Relaxed structures from a DFT study of a free-standing (001) film of 6 cation layers cut from tetragonal (P42/nmc) ZrO2; indexed on a 3.6 × 3.6 × 5.2 Å cell, with 1 HCl taken up on each face per 26 Å² cell

They can include metastable forms, forms that only their symmetry keeps from distorting, and reference structures, such as a clean host or a free molecule. Many lattices were held, and may come from another functional. Learned potentials proposed many of the starting structures, and made any amorphous part.

A film (2 Cl, 2 H, 24 O and 12 Zr atoms), relaxed in r2SCAN+rVV10:
40
Lattice="5.0837 0 0 0 5.0837 0 0 0 31" pbc="T T F"
Cl 3.255 1.721 6.986
H 0.12 0.285 7.768
O 4.018 4.235 7.949
O 0.804 0.931 8.085
Zr 4.83 2.678 8.809
Zr 2.554 0.102 8.943
O 1.494 3.45 9.44
O 3.808 1.385 10.05
O 3.796 3.911 10.465
O 1.396 0.945 10.719
Zr 2.421 2.649 11.386
Zr 4.862 0.169 11.673
O 0.83 3.537 12.262
O 3.518 1.432 12.691
O 3.492 3.962 13.06
O 0.902 1.074 13.342
Zr 4.841 2.69 14.035
Zr 2.464 0.178 14.318
O 1.103 3.863 15.006
O 3.92 1.279 15.322
O 3.71 3.801 15.678
O 1.443 1.218 15.993
Zr 0.082 4.902 16.681
Zr 2.789 2.39 16.965
O 1.645 4.007 17.658
O 4.139 1.119 17.94
O 4.112 3.648 18.309
O 1.717 1.543 18.738
Zr 2.768 4.911 19.327
Zr 0.125 2.431 19.614
O 1.15 4.135 20.28
O 3.835 1.169 20.535
O 3.822 3.695 20.949
O 1.052 1.629 21.559
Zr 5.076 4.978 22.057
Zr 2.8 2.402 22.19
O 1.742 4.149 22.914
O 3.612 0.845 23.051
H 2.425 4.794 23.234
Cl 4.374 3.359 24.014

A film (2 Cl, 2 H, 24 O and 12 Zr atoms), relaxed in r2SCAN+rVV10:
40
Lattice="5.0837 0 0 0 5.0837 0 0 0 31.3" pbc="T T F"
Cl 4.427 1.472 6.998
H 1.296 0.074 7.936
O 0.203 3.944 7.969
O 1.916 0.751 8.324
Zr 3.779 4.898 8.801
Zr 0.849 2.416 9.071
O 2.598 3.376 9.405
O 4.411 1.238 10.12
O 4.87 3.822 10.506
O 1.664 1.621 10.997
Zr 3.315 2.731 11.417
Zr 0.474 0.225 11.83
O 2.134 4.161 12.193
O 3.994 1.309 12.812
O 4.474 3.802 13.14
O 1.279 0.971 13.692
Zr 2.923 4.887 14.099
Zr 0.052 2.348 14.515
O 1.699 3.509 14.912
O 3.581 1.256 15.494
O 4.06 3.848 15.806
O 0.859 1.594 16.387
Zr 2.505 2.756 16.784
Zr 4.718 0.216 17.2
O 1.28 4.133 17.608
O 3.168 1.302 18.16
O 3.648 3.796 18.487
O 0.424 0.943 19.106
Zr 2.085 4.88 19.47
Zr 4.328 2.374 19.882
O 0.896 3.484 20.302
O 2.773 1.284 20.793
O 3.233 3.867 21.18
O 5.046 1.73 21.895
Zr 1.711 2.69 22.229
Zr 3.864 0.208 22.498
O 0.644 4.355 22.976
O 2.357 1.162 23.33
H 1.264 5.032 23.364
Cl 3.218 3.634 24.302
